Relaxed structures from a DFT study of the reaction O-Hf(C5H5)(NMe2)2* → O-Hf(C5H5)(NMeCH2)* + HNMe2 (hydrogen transfer between ligands; following O-H* + HfCp(NMe2)3 → O-Hf(C5H5)(NMe2)2* + HNMe2; the grafted Hf is bonded to one O of the surface) on α-cristobalite SiO2(101) with 4.9 single silanols per nm²

They can include metastable forms and reference structures, such as a clean host or a free molecule. Learned potentials proposed many of the starting structures, and made any amorphous part.

A slab (C7H25HfNO64Si32), relaxed in r2SCAN+rVV10 with the first 40 atoms held:
130
Lattice="12.8567 0 0 -2.0524 12.6918 0 0 0 25" pbc="T T F"
H 7.08 2.814 6
H 3.353 5.987 6
H -0.375 9.16 6
H 8.755 12.333 6
H 1.73 0.184 6.474
H 10.859 3.357 6.474
H 7.132 6.53 6.474
H 3.405 9.703 6.474
O 5.86 1.102 7.332
O 2.133 4.275 7.332
O 11.262 7.448 7.332
O 7.535 10.621 7.332
Si 6.589 2.542 7.355
Si 2.862 5.715 7.355
Si -0.866 8.888 7.355
Si 8.264 12.061 7.355
Si 2.254 0.294 7.843
O 9.266 0.518 7.774
Si 11.383 3.467 7.843
O 5.539 3.691 7.774
Si 7.656 6.64 7.843
O 1.812 6.864 7.774
Si 3.929 9.813 7.843
O 10.942 10.037 7.774
O 0 2.816 7.898
O 9.129 5.989 7.898
O 5.402 9.162 7.898
O 1.675 12.335 7.898
Si 5.232 0.017 8.345
O 2.383 1.84 8.29
Si 1.505 3.19 8.345
O 11.512 5.013 8.29
Si 10.634 6.363 8.345
O 7.785 8.186 8.29
Si 6.907 9.536 8.345
O 4.058 11.358 8.29
O 7.806 2.577 8.414
O 4.078 5.75 8.414
O 0.351 8.923 8.414
O 9.48 12.096 8.414
Si 9.107 1.719 8.856
O 10.407 2.677 8.864
Si 5.379 4.893 8.851
O 6.679 5.851 8.862
Si 1.652 8.064 8.852
O 2.952 9.023 8.862
Si 10.778 11.236 8.852
O -0.776 12.191 8.864
O 5.231 0.64 9.831
O 1.514 3.834 9.822
O 10.654 7.011 9.821
O 6.92 10.207 9.814
O 5.204 4.319 10.348
O 1.481 7.473 10.345
O 10.565 10.649 10.341
O 8.938 1.153 10.366
O 9.182 5.372 11.244
O 5.423 8.572 11.199
Si 6.236 9.969 11.247
Si 4.528 0.483 11.275
O 0.044 2.208 11.27
Si 0.844 3.62 11.271
Si 9.975 6.784 11.26
O 1.661 11.781 11.33
O 3.583 1.752 11.557
O -0.167 4.846 11.581
O 8.956 7.998 11.578
O 5.228 11.183 11.61
Si 9.404 1.388 11.903
Si 5.659 4.571 11.882
Si 1.929 7.739 11.879
Si 11.046 10.871 11.873
O -0.355 10.233 12.114
O 10.864 0.784 12.204
O 7.124 3.959 12.169
O 5.795 6.152 12.196
O 3.401 7.145 12.189
O 2.04 9.313 12.194
O -1.682 12.442 12.213
O 9.497 2.954 12.268
Si 4.957 7.518 12.347
O 5.723 0.499 12.382
Si 12.43 1.139 12.402
O 1.992 3.66 12.402
Si 8.672 4.336 12.389
O 11.127 6.812 12.395
O 7.388 9.973 12.383
Si 1.175 10.668 12.419
Si -0.394 5.96 12.736
Si 8.716 9.112 12.729
Si 4.988 12.343 12.704
O 8.327 0.608 12.846
Si 3.332 2.817 12.773
O 4.59 3.846 12.841
O 0.868 6.969 12.832
O 9.977 10.114 12.833
O 8.917 5.021 13.849
O 5.264 8.212 13.796
O -0.137 1.766 13.873
O 1.422 11.223 13.896
H 6.185 8.147 14.09
O 8.345 8.376 14.138
O 4.637 11.571 14.149
H 0.785 1.729 14.172
O 3.045 2.079 14.158
H 9.825 4.974 14.18
O -0.739 5.244 14.158
H 5.031 10.688 14.219
H 8.733 7.51 14.304
H -0.264 4.438 14.385
H 3.817 1.544 14.611
H 6.631 1.925 14.973
H 3.049 8.348 15.023
Hf 2.655 11.511 15.41
N 4.904 0.867 15.528
H 5.382 2.915 15.74
C 5.865 1.93 15.754
C 3.006 9.037 15.852
H 5.144 9.587 16.139
H 0.838 9.117 16.344
C 4.11 9.705 16.431
H 2.958 0.948 16.462
C 3.953 0.504 16.566
C 1.848 9.436 16.558
H 6.365 1.82 16.725
C 3.64 10.515 17.49
H 4.328 0.619 17.59
C 2.234 10.349 17.569
H 4.242 11.151 18.123
H 1.579 10.828 18.278

A slab (C7H25HfNO64Si32), relaxed in r2SCAN+rVV10 with the first 40 atoms held:
130
Lattice="12.8567 0 0 -2.0524 12.6918 0 0 0 25" pbc="T T F"
H 7.08 2.814 6
H 3.353 5.987 6
H -0.375 9.16 6
H 8.755 12.333 6
H 1.73 0.184 6.474
H 10.859 3.357 6.474
H 7.132 6.53 6.474
H 3.405 9.703 6.474
O 5.86 1.102 7.332
O 2.133 4.275 7.332
O 11.262 7.448 7.332
O 7.535 10.621 7.332
Si 6.589 2.542 7.355
Si 2.862 5.715 7.355
Si -0.866 8.888 7.355
Si 8.264 12.061 7.355
Si 2.254 0.294 7.843
O 9.266 0.518 7.774
Si 11.383 3.467 7.843
O 5.539 3.691 7.774
Si 7.656 6.64 7.843
O 1.812 6.864 7.774
Si 3.929 9.813 7.843
O 10.942 10.037 7.774
O 0 2.816 7.898
O 9.129 5.989 7.898
O 5.402 9.162 7.898
O 1.675 12.335 7.898
Si 5.232 0.017 8.345
O 2.383 1.84 8.29
Si 1.505 3.19 8.345
O 11.512 5.013 8.29
Si 10.634 6.363 8.345
O 7.785 8.186 8.29
Si 6.907 9.536 8.345
O 4.058 11.358 8.29
O 7.806 2.577 8.414
O 4.078 5.75 8.414
O 0.351 8.923 8.414
O 9.48 12.096 8.414
Si 1.651 8.065 8.849
Si 9.11 1.72 8.859
O 10.405 2.68 8.864
Si 5.374 4.891 8.865
O 6.679 5.847 8.862
O 2.953 9.022 8.864
Si 10.781 11.237 8.854
O -0.776 12.192 8.862
O 5.223 0.653 9.831
O 1.495 3.877 9.791
O 10.639 7.004 9.826
O 6.954 10.189 9.815
O 1.461 7.484 10.344
O 10.592 10.648 10.348
O 8.962 1.155 10.375
O 5.179 4.355 10.378
Si 0.826 3.676 11.238
O 5.419 8.55 11.189
Si 6.233 9.95 11.223
Si 4.495 0.507 11.268
O 0.035 2.257 11.253
O 9.122 5.393 11.251
Si 9.94 6.793 11.258
O 1.612 11.805 11.278
O -0.21 4.892 11.527
O 5.217 11.177 11.507
O 3.57 1.772 11.585
O 8.937 8.026 11.564
Si 9.393 1.405 11.923
Si 5.582 4.57 11.937
Si 1.88 7.762 11.881
Si 11.023 10.916 11.889
O 7.064 3.988 12.215
O 3.353 7.184 12.207
O 1.996 9.34 12.188
O -0.38 10.3 12.218
O -1.721 12.488 12.191
O 10.865 0.87 12.285
O 9.42 2.973 12.285
O 2 3.78 12.32
O 5.715 6.154 12.29
O 5.692 0.433 12.387
Si 12.447 1.214 12.423
Si 8.612 4.363 12.403
O 11.076 6.814 12.412
Si 4.909 7.54 12.358
O 7.349 9.975 12.393
Si 1.17 10.718 12.401
Si 4.987 12.297 12.64
Si -0.432 5.965 12.718
Si 8.695 9.129 12.725
O 8.309 0.572 12.825
Si 3.228 2.817 12.825
O 0.811 7.001 12.828
O 9.937 10.154 12.83
O 4.539 3.814 12.897
O 5.194 8.322 13.784
O 1.559 11.311 13.847
O -0.014 1.848 13.859
O 8.886 5.06 13.856
H 0.965 1.895 14.044
H 4.939 10.449 13.958
O 4.665 11.385 14.027
O 2.765 2.086 14.132
O -0.741 5.2 14.123
H 6.11 8.248 14.095
O 8.34 8.377 14.131
H 9.803 5.011 14.163
H -0.312 4.347 14.27
H 8.688 7.485 14.253
H 5.694 1.786 14.799
H 3.528 1.328 15.151
Hf 2.831 11.674 15.289
H 3.365 8.581 15.472
C 5.55 1.061 15.601
N 4.128 0.881 15.944
C 3.202 9.379 16.181
H 0.986 9.437 16.386
H 6.152 1.318 16.472
H 5.273 10.093 16.596
C 1.952 9.829 16.668
C 4.211 10.177 16.776
C 3.656 1.427 17.213
H 3.662 2.519 17.172
H 2.637 1.089 17.406
C 2.188 10.911 17.55
C 3.591 11.121 17.622
H 4.302 1.104 18.032
H 1.434 11.467 18.086
H 4.095 11.874 18.208

A slab (C7H25HfNO64Si32), relaxed in r2SCAN+rVV10 with the first 40 atoms held:
130
Lattice="12.8567 0 0 -2.0524 12.6918 0 0 0 25" pbc="T T F"
H 7.08 2.814 6
H 3.353 5.987 6
H -0.375 9.16 6
H 8.755 12.333 6
H 1.73 0.184 6.474
H 10.859 3.357 6.474
H 7.132 6.53 6.474
H 3.405 9.703 6.474
O 5.86 1.102 7.332
O 2.133 4.275 7.332
O 11.262 7.448 7.332
O 7.535 10.621 7.332
Si 6.589 2.542 7.355
Si 2.862 5.715 7.355
Si -0.866 8.888 7.355
Si 8.264 12.061 7.355
Si 2.254 0.294 7.843
O 9.266 0.518 7.774
Si 11.383 3.467 7.843
O 5.539 3.691 7.774
Si 7.656 6.64 7.843
O 1.812 6.864 7.774
Si 3.929 9.813 7.843
O 10.942 10.037 7.774
O 0 2.816 7.898
O 9.129 5.989 7.898
O 5.402 9.162 7.898
O 1.675 12.335 7.898
Si 5.232 0.017 8.345
O 2.383 1.84 8.29
Si 1.505 3.19 8.345
O 11.512 5.013 8.29
Si 10.634 6.363 8.345
O 7.785 8.186 8.29
Si 6.907 9.536 8.345
O 4.058 11.358 8.29
O 7.806 2.577 8.414
O 4.078 5.75 8.414
O 0.351 8.923 8.414
O 9.48 12.096 8.414
Si 9.104 1.718 8.855
O 10.407 2.673 8.866
Si 5.377 4.892 8.856
O 6.68 5.845 8.865
Si 1.65 8.067 8.859
O 2.955 9.019 8.862
Si 10.781 11.238 8.856
O -0.776 12.197 8.862
O 5.26 0.646 9.829
O 1.508 3.847 9.814
O 10.641 6.995 9.829
O 6.939 10.2 9.811
O 8.907 1.146 10.358
O 5.182 4.321 10.358
O 1.457 7.527 10.37
O 10.6 10.668 10.357
O 0.031 2.203 11.237
Si 0.817 3.621 11.247
O 5.473 8.497 11.155
Si 6.245 9.919 11.231
O 1.702 11.707 11.25
Si 4.556 0.414 11.257
O 9.178 5.349 11.269
Si 9.965 6.769 11.271
O 3.565 1.654 11.554
O -0.192 4.835 11.578
O 8.95 7.984 11.594
O 5.2 11.111 11.565
Si 9.363 1.352 11.899
Si 5.629 4.536 11.902
Si 1.91 7.755 11.914
Si 11.056 10.894 11.899
O 10.839 0.767 12.165
O 7.1 3.938 12.175
O 3.39 7.154 12.15
O -0.34 10.295 12.192
O -1.697 12.469 12.25
O 9.451 2.913 12.289
O 5.737 6.102 12.272
Si 4.945 7.506 12.338
O 2.014 9.311 12.316
O 5.726 0.428 12.393
Si 12.388 1.156 12.378
O 1.991 3.652 12.359
Si 8.65 4.311 12.405
O 11.121 6.806 12.402
O 7.387 9.962 12.373
Si 1.205 10.711 12.456
Si 3.292 2.76 12.705
Si -0.409 5.944 12.744
Si 8.717 9.113 12.736
Si 4.988 12.238 12.697
O 8.314 0.526 12.832
O 4.573 3.741 12.844
O 0.862 6.936 12.84
O 9.976 10.119 12.829
O 5.245 8.27 13.743
O -0.224 1.844 13.836
O 1.52 11.453 13.842
O 8.888 4.984 13.869
H 0.696 1.829 14.14
O 2.881 1.987 14.08
H 6.142 8.186 14.098
H 4.863 10.47 14.133
O 4.66 11.427 14.113
H 3.191 1.075 14.172
H 9.798 4.961 14.194
O -0.76 5.2 14.15
O 8.35 8.401 14.155
H -0.379 4.33 14.307
H 8.767 7.558 14.362
H 5.231 1.91 15.34
Hf 2.766 11.417 15.46
H 1.514 8.824 15.879
N 3.515 9.635 15.93
C 5.135 1.146 16.098
H 4.471 7.806 16.341
H 5.533 9.224 16.322
H 7.245 0.525 16.443
C 2.145 9.556 16.397
H 2.939 1.084 16.483
C 4.532 8.871 16.595
C 6.2 0.43 16.698
C 3.928 0.709 16.697
H 2.046 9.462 17.485
H 4.434 8.953 17.688
C 3.607 12.244 17.662
C 2.198 12.403 17.654
H 4.163 11.55 18.273
H 1.497 11.878 18.282

A slab (C7H25HfNO64Si32), relaxed in r2SCAN+rVV10 with the first 40 atoms held:
130
Lattice="12.8567 0 0 -2.0524 12.6918 0 0 0 25" pbc="T T F"
H 7.08 2.814 6
H 3.353 5.987 6
H -0.375 9.16 6
H 8.755 12.333 6
H 1.73 0.184 6.474
H 10.859 3.357 6.474
H 7.132 6.53 6.474
H 3.405 9.703 6.474
O 5.86 1.102 7.332
O 2.133 4.275 7.332
O 11.262 7.448 7.332
O 7.535 10.621 7.332
Si 6.589 2.542 7.355
Si 2.862 5.715 7.355
Si -0.866 8.888 7.355
Si 8.264 12.061 7.355
Si 2.254 0.294 7.843
O 9.266 0.518 7.774
Si 11.383 3.467 7.843
O 5.539 3.691 7.774
Si 7.656 6.64 7.843
O 1.812 6.864 7.774
Si 3.929 9.813 7.843
O 10.942 10.037 7.774
O 0 2.816 7.898
O 9.129 5.989 7.898
O 5.402 9.162 7.898
O 1.675 12.335 7.898
Si 5.232 0.017 8.345
O 2.383 1.84 8.29
Si 1.505 3.19 8.345
O 11.512 5.013 8.29
Si 10.634 6.363 8.345
O 7.785 8.186 8.29
Si 6.907 9.536 8.345
O 4.058 11.358 8.29
O 7.806 2.577 8.414
O 4.078 5.75 8.414
O 0.351 8.923 8.414
O 9.48 12.096 8.414
Si 1.651 8.065 8.848
Si 9.11 1.72 8.859
O 10.405 2.68 8.864
Si 5.374 4.891 8.864
O 6.679 5.847 8.862
O 2.953 9.022 8.864
Si 10.781 11.237 8.854
O -0.776 12.192 8.862
O 5.222 0.653 9.831
O 1.495 3.877 9.791
O 10.639 7.003 9.827
O 6.955 10.188 9.815
O 1.462 7.484 10.344
O 10.593 10.647 10.348
O 8.963 1.155 10.375
O 5.177 4.355 10.377
Si 0.825 3.678 11.238
O 5.417 8.553 11.19
Si 6.232 9.952 11.222
Si 4.494 0.509 11.267
O 0.032 2.26 11.252
O 9.118 5.397 11.254
Si 9.938 6.794 11.259
O 1.609 11.808 11.278
O -0.21 4.895 11.526
O 5.217 11.18 11.504
O 3.57 1.775 11.584
O 8.937 8.029 11.563
Si 9.393 1.406 11.923
Si 5.58 4.572 11.937
Si 1.879 7.764 11.881
Si 11.023 10.917 11.889
O 7.061 3.988 12.215
O 3.352 7.187 12.21
O 1.995 9.343 12.185
O -0.381 10.302 12.221
O -1.722 12.49 12.188
O 10.864 0.872 12.287
O 9.419 2.975 12.283
O 1.997 3.78 12.322
O 5.714 6.156 12.289
O 5.691 0.435 12.386
Si 12.446 1.215 12.423
Si 8.609 4.364 12.404
O 11.074 6.814 12.413
Si 4.907 7.542 12.36
O 7.347 9.977 12.393
Si 1.169 10.72 12.402
Si 4.987 12.299 12.637
Si -0.433 5.967 12.718
Si 8.694 9.132 12.724
O 8.308 0.575 12.825
Si 3.227 2.819 12.825
O 0.808 7.005 12.828
O 9.936 10.157 12.83
O 4.536 3.818 12.897
O 5.194 8.323 13.785
O 1.56 11.313 13.848
O -0.013 1.848 13.859
O 8.88 5.056 13.859
H 0.966 1.894 14.044
H 4.938 10.45 13.955
O 4.665 11.386 14.024
O 2.766 2.087 14.132
O -0.739 5.2 14.123
H 6.111 8.251 14.095
O 8.339 8.38 14.13
H 9.796 5.007 14.168
H -0.309 4.349 14.269
H 8.689 7.489 14.253
H 5.703 1.79 14.791
H 3.535 1.336 15.149
Hf 2.835 11.68 15.286
H 3.348 8.58 15.47
C 5.559 1.066 15.594
N 4.138 0.889 15.941
C 3.193 9.38 16.179
H 0.978 9.454 16.392
H 6.164 1.322 16.464
H 5.27 10.082 16.583
C 1.948 9.839 16.67
C 4.209 10.174 16.767
C 3.673 1.436 17.212
H 3.682 2.528 17.169
H 2.653 1.101 17.41
C 2.194 10.923 17.548
C 3.599 11.123 17.614
H 4.32 1.113 18.029
H 1.446 11.484 18.085
H 4.11 11.874 18.196

A slab (C7H25HfNO64Si32), relaxed in r2SCAN+rVV10 with the first 40 atoms held:
130
Lattice="12.8567 0 0 -2.0524 12.6918 0 0 0 25" pbc="T T F"
H 7.08 2.814 6
H 3.353 5.987 6
H -0.375 9.16 6
H 8.755 12.333 6
H 1.73 0.184 6.474
H 10.859 3.357 6.474
H 7.132 6.53 6.474
H 3.405 9.703 6.474
O 5.86 1.102 7.332
O 2.133 4.275 7.332
O 11.262 7.448 7.332
O 7.535 10.621 7.332
Si 6.589 2.542 7.355
Si 2.862 5.715 7.355
Si -0.866 8.888 7.355
Si 8.264 12.061 7.355
Si 2.254 0.294 7.843
O 9.266 0.518 7.774
Si 11.383 3.467 7.843
O 5.539 3.691 7.774
Si 7.656 6.64 7.843
O 1.812 6.864 7.774
Si 3.929 9.813 7.843
O 10.942 10.037 7.774
O 0 2.816 7.898
O 9.129 5.989 7.898
O 5.402 9.162 7.898
O 1.675 12.335 7.898
Si 5.232 0.017 8.345
O 2.383 1.84 8.29
Si 1.505 3.19 8.345
O 11.512 5.013 8.29
Si 10.634 6.363 8.345
O 7.785 8.186 8.29
Si 6.907 9.536 8.345
O 4.058 11.358 8.29
O 7.806 2.577 8.414
O 4.078 5.75 8.414
O 0.351 8.923 8.414
O 9.48 12.096 8.414
Si 9.104 1.719 8.849
Si 10.778 11.24 8.849
O 10.408 2.673 8.864
Si 5.375 4.892 8.856
O 6.681 5.844 8.865
Si 1.648 8.067 8.856
O 2.956 9.015 8.864
O -0.773 12.191 8.865
O 5.291 0.645 9.826
O 1.562 3.82 9.831
O 10.636 6.982 9.837
O 6.942 10.154 9.831
O 8.899 1.136 10.34
O 5.163 4.334 10.359
O 1.424 7.526 10.362
O 10.56 10.69 10.351
O 0.064 2.126 11.152
O 1.816 11.613 11.206
Si 4.62 0.355 11.257
Si 0.875 3.529 11.255
O 9.18 5.347 11.3
Si 9.994 6.749 11.299
O 5.502 8.488 11.279
Si 6.295 9.903 11.282
O 3.573 1.546 11.569
O -0.131 4.736 11.612
O 5.277 11.114 11.604
O 9.015 7.977 11.662
Si 9.377 1.346 11.871
Si 5.634 4.499 11.9
Si 1.923 7.69 11.896
Si 11.082 10.881 11.869
O -0.307 10.247 12.037
O 10.852 0.72 12.09
O 7.105 3.871 12.105
O 3.399 7.065 12.053
O 9.501 2.91 12.247
Si 12.388 1.121 12.308
O 5.735 6.05 12.344
O -1.655 12.448 12.282
O 5.756 0.383 12.411
O 1.99 3.443 12.43
Si 8.64 4.273 12.394
O 11.178 6.719 12.399
Si 4.931 7.448 12.391
O 2.034 9.236 12.362
O 7.454 9.927 12.405
Si 1.227 10.637 12.369
O 8.342 0.564 12.829
Si 3.356 2.629 12.756
O 4.591 3.672 12.83
Si -0.359 5.859 12.761
O 0.9 6.869 12.845
Si 8.795 9.111 12.806
Si 5.045 12.219 12.763
O 10.059 10.121 12.856
O -0.29 1.879 13.754
O 1.384 11.406 13.773
O 8.752 4.878 13.893
O 5.159 8.074 13.875
H 0.629 1.986 14.031
H 4.947 9.004 14.025
O 3.165 1.825 14.147
H -0.588 4.159 14.176
O -0.63 5.122 14.186
H 9.609 5.195 14.196
O 4.827 11.436 14.16
O 8.655 8.475 14.285
H 7.827 8.026 14.481
H 5.668 2.018 14.783
H 4.163 11.877 14.754
Hf 3.367 0.127 15.13
H -1.833 12.466 15.081
H 7.103 1.255 15.476
C 6.042 1.477 15.652
C -1.062 12.453 15.837
N 5.291 0.233 15.88
H -0.485 10.309 15.904
C -0.359 11.311 16.283
H 1.128 1.902 16.461
H 5.983 2.142 16.523
C 1.466 0.881 16.567
H 4.874 12.118 16.936
C 3.788 12.23 17.04
H 3.367 11.23 17.134
C 0.558 11.722 17.273
C 2.474 0.432 17.449
H 1.24 11.081 17.809
H 5.652 0.087 17.973
H 3.044 1.044 18.133
